Relaxed surfaces of Zr3Os3SiP2 (P-62m)

Miller indices refer to the conventional cell with roughly a = 6.5 Å, c = 3.9 Å. A slab's termination, or an adsorbate's site, needn't be the most stable one. Unless it was free, the lattice is the bulk crystal's, which may come from another functional.

A (11-21) slab (15 Os, 10 P, 5 Si and 15 Zr atoms), relaxed in r2SCAN with the first 15 atoms held:
45
Lattice="7.5256 0 0 -0.7756 7.4855 0 0 0 26.1699" pbc="T T F"
Si 3.983 4.417 11.218
Os 5.661 6.278 11.234
P 2.987 0.531 12.457
P 0.22 3.026 12.457
Zr 5.573 1.384 12.643
Zr 0.802 5.686 12.643
Os 5.661 4.219 13.069
Os 3.613 6.066 13.069
Zr 2.806 3.112 13.326
Os 0.903 1.001 13.713
Si 5.974 6.625 13.697
P 4.979 2.739 14.936
P 2.212 5.234 14.936
Zr 3.569 0.409 15.121
Zr 0.039 3.592 15.121
P 5.968 3.838 7.526
P 3.202 6.332 7.526
Zr 4.665 1.471 7.832
Zr 0.983 4.792 7.832
Zr 5.838 6.474 8.33
Os 1.901 0.033 8.368
Os -0.163 1.895 8.368
Si 2.191 2.429 8.455
Os 3.819 4.235 8.748
P 5.817 0.865 10.066
P 0.261 5.875 10.066
Zr 6.302 3.56 10.211
Zr 2.892 6.635 10.211
Os 3.658 2 10.492
Os 1.612 3.844 10.492
Zr 0.899 0.997 10.781
Os 6.345 0.774 15.548
Os 0.116 6.391 15.548
Zr 4.801 5.324 15.829
Si 1.171 1.299 16.005
Os 2.867 3.179 16.187
Zr 5.147 2.134 17.676
Zr 1.593 5.34 17.676
Os 2.56 0.703 17.765
Os 0.436 2.618 17.765
Zr 6.475 7.18 18.042
P 6.599 4.471 18.168
P 3.767 7.025 18.168
Os 4.313 4.783 18.301
Si 2.662 2.952 18.669

A (20-21) slab (30 Os, 20 P, 10 Si and 30 Zr atoms), relaxed in r2SCAN:
90
Lattice="6.4535 0 0 0 19.0979 0 0 0 26.3291" pbc="T T F"
Os 4.89 1.712 7.821
P 6.445 15.595 8.238
P 3.207 6.063 8.258
Zr 5.196 18.026 8.266
Si 6.394 3.565 8.417
Zr 1.985 8.493 8.361
Si 3.189 13.009 8.506
Zr 2.725 3.374 8.707
Zr 5.901 12.97 8.742
P 3.117 0.571 8.789
Os 0.766 1.124 8.833
Os 4.099 15.349 8.849
Os 0.859 5.858 8.85
P 6.388 10.169 8.903
Os 3.978 10.669 8.903
Zr 5.107 7.796 9.013
Zr 1.9 17.312 8.986
Os 4.824 4.843 9.8
Os 1.608 14.31 9.767
Zr 5.084 1.81 10.483
Zr 1.873 11.351 10.462
P 0.018 18.52 10.526
P 3.238 8.979 10.574
Os 0.78 3.81 10.822
Os 4.037 18.175 10.807
Zr 2.698 6.298 10.916
Os 0.809 8.664 10.861
Os 4.034 13.359 10.859
Zr 5.932 15.845 10.891
Si 6.41 6.267 10.988
Si 3.189 15.792 10.976
Zr 1.914 1.223 11.242
P 3.21 3.615 11.3
Zr 5.129 10.764 11.299
P 0.004 13.171 11.325
Os 4.865 7.886 12.019
Os 1.638 17.413 11.979
P 0.012 2.507 12.765
Zr 5.052 4.857 12.826
P 3.229 12.054 12.782
Zr 1.84 14.411 12.829
Os 0.807 7.061 13.128
Os 4.045 16.617 13.118
Si 3.255 18.963 13.125
Zr 5.953 18.965 13.147
Os 4.033 2.224 13.201
Si 0.028 9.42 13.204
Zr 2.726 9.418 13.182
Os 0.818 11.766 13.211
Zr 1.825 4.428 13.503
Zr 5.066 13.972 13.5
P 0.002 16.328 13.547
P 3.239 6.778 13.564
Os 1.639 1.398 14.31
Os 4.865 10.97 14.35
P 6.437 5.67 15.029
P 3.23 15.211 15.004
Zr 1.902 17.618 15.03
Zr 5.14 8.062 15.087
Si 3.183 3.017 15.342
Zr 5.925 2.987 15.413
Zr 2.706 12.538 15.438
Si 6.416 12.591 15.353
Os 4.035 0.621 15.468
Os 4.007 5.475 15.507
Os 0.81 10.208 15.522
Os 0.807 15.024 15.47
P 0.012 0.305 15.755
Zr 1.857 7.475 15.846
P 3.245 9.863 15.803
Zr 5.1 17.031 15.867
Os 1.597 4.441 16.529
Os 4.835 14.072 16.562
Zr 1.88 1.488 17.316
Zr 5.127 11.07 17.343
Os 0.751 17.714 17.426
P 3.162 18.213 17.426
Os 4.085 3.427 17.479
Os 3.993 8.161 17.496
P 6.344 8.713 17.541
Os 0.872 13.033 17.481
Zr 5.952 5.911 17.623
Zr 2.674 15.413 17.587
Si 6.416 15.374 17.823
Si 3.167 5.719 17.912
Zr 5.211 0.792 17.968
P 6.434 3.221 18.071
Zr 1.969 10.356 18.063
P 3.218 12.787 18.091
Os 1.663 7.573 18.508

A (10-11) slab (24 Os, 16 P, 8 Si and 24 Zr atoms), relaxed in r2SCAN with the first 24 atoms held:
72
Lattice="7.5256 0 0 1.9914 11.6604 0 0 0 27.7296" pbc="T T F"
Zr 7.164 1.347 12.036
Zr 4.397 7.177 12.036
Os 2.304 2.856 12.274
Os 7.063 8.687 12.274
Zr 5.159 3.968 12.512
Zr 2.392 9.798 12.512
Os 2.304 0.212 13.059
Os 7.063 6.042 13.059
P 7.746 3.676 13.334
P 4.979 9.506 13.334
Si 3.983 1.89 13.865
Zr 2.392 5.241 13.865
Si 8.741 7.721 13.865
Zr 7.151 11.072 13.865
P 0.22 0.104 14.395
P 4.979 5.935 14.395
Os 6.344 2.13 14.671
Os 3.577 7.96 14.671
Zr 1.63 2.292 15.218
Zr 6.388 8.122 15.218
Os 4.296 3.802 15.456
Os 9.054 9.632 15.456
Zr 7.151 4.913 15.694
Zr 4.384 10.743 15.694
Si 0.586 0.315 7.56
Zr 3.467 9.432 7.739
P 5.993 9.949 8.032
P 1.137 4.149 8.207
Os 2.714 0.266 8.675
Os 7.313 6.142 8.739
Zr 5.494 0.414 8.836
Zr 2.686 6.201 8.896
Os 5.132 7.758 9.133
Os 0.439 1.986 9.217
Zr 3.245 3.013 9.349
Zr 7.966 8.779 9.322
Os 2.3 10.866 9.82
Os 5.068 5.149 9.902
P 5.827 2.811 10.023
P 3.007 8.554 10.169
Zr 7.939 4.353 10.745
Zr 5.176 10.125 10.675
Si 1.948 0.963 10.77
Si 6.712 6.832 10.828
P 3.024 4.964 11.246
P 7.767 10.805 11.209
Os 4.353 1.165 11.37
Os 1.591 6.996 11.414
Os 1.56 6.984 16.343
Os 4.305 1.129 16.356
P 2.216 4.599 16.5
P 6.958 10.403 16.505
Si 5.94 2.906 16.887
Zr 7.104 0.378 16.987
Si 3.227 8.716 16.978
Zr 4.375 6.175 17.061
P 6.963 6.865 17.557
P 2.111 1.039 17.742
Os 0.753 3.087 17.799
Os 5.609 8.874 17.913
Zr 3.572 3.156 18.359
Zr 8.395 9.001 18.427
Os 3.391 10.531 18.541
Os 6.199 4.69 18.581
Os 6.048 1.968 18.945
Zr 1.402 5.596 18.858
Zr 6.229 11.446 18.882
Os 3.295 7.685 19.092
P 8.805 11.369 19.543
P 3.972 5.402 19.69
Zr 5.978 7.028 19.981
Si 4.626 9.374 20.182

A (21-31) slab (18 Os, 12 P, 6 Si and 18 Zr atoms), relaxed in r2SCAN with the first 20 atoms held:
54
Lattice="7.5256 0 0 1.2158 10.0058 0 0 0 25.5712" pbc="T T F"
Zr 7.565 9.264 10.654
Zr 6.336 4.336 11.209
Os 1.621 4.81 11.528
Os 5.661 7.315 11.551
P 5.754 1.713 11.688
Os 3.67 3.02 11.985
Si 3.983 5.507 11.997
Zr 3.582 0.168 12.274
P 2.212 9.301 12.306
Zr 0.815 2.012 12.508
Zr 8.328 7.09 13.063
Os 6.437 0.062 13.406
Os 3.613 7.564 13.382
P 7.746 4.467 13.542
Os 5.661 5.774 13.839
Si 5.974 8.261 13.851
Zr 5.573 2.922 14.129
P 2.987 2.049 14.16
Zr 2.806 4.765 14.363
Zr 2.793 9.844 14.917
Zr 3.639 9.065 7.677
Os 1.978 1.755 7.972
P 3.067 6.398 7.995
Si 7.484 0.296 8.105
Os 6.371 9.312 8.081
Os 1.008 7.773 8.511
P 5.851 3.943 8.624
Zr 0.927 4.823 8.665
Zr 5.691 6.657 8.737
Zr 4.399 1.619 9.291
Os 3.651 4.55 9.612
Os 7.215 2.142 9.7
P 4.97 8.986 9.929
Os 1.61 0.194 10.127
Si 2.021 2.74 10.151
P 7.748 6.567 10.498
Zr 2.827 7.375 10.494
Os 0.966 2.87 15.243
Os 4.358 0.295 15.289
P 2.18 7.18 15.353
Si 6.756 0.996 15.55
Os 7.7 8.531 15.719
Zr 7.468 5.578 16.104
P 4.858 4.72 16.19
Zr 4.76 7.429 16.295
Zr 3.338 2.455 16.833
Os 6.158 2.82 16.899
Os 2.529 5.253 16.915
Os 0.711 0.929 17.36
P 4.084 9.852 17.385
Si 0.87 3.408 17.674
Zr 1.965 8.037 17.778
Zr 5.533 0.13 17.888
P 6.94 7.527 17.855
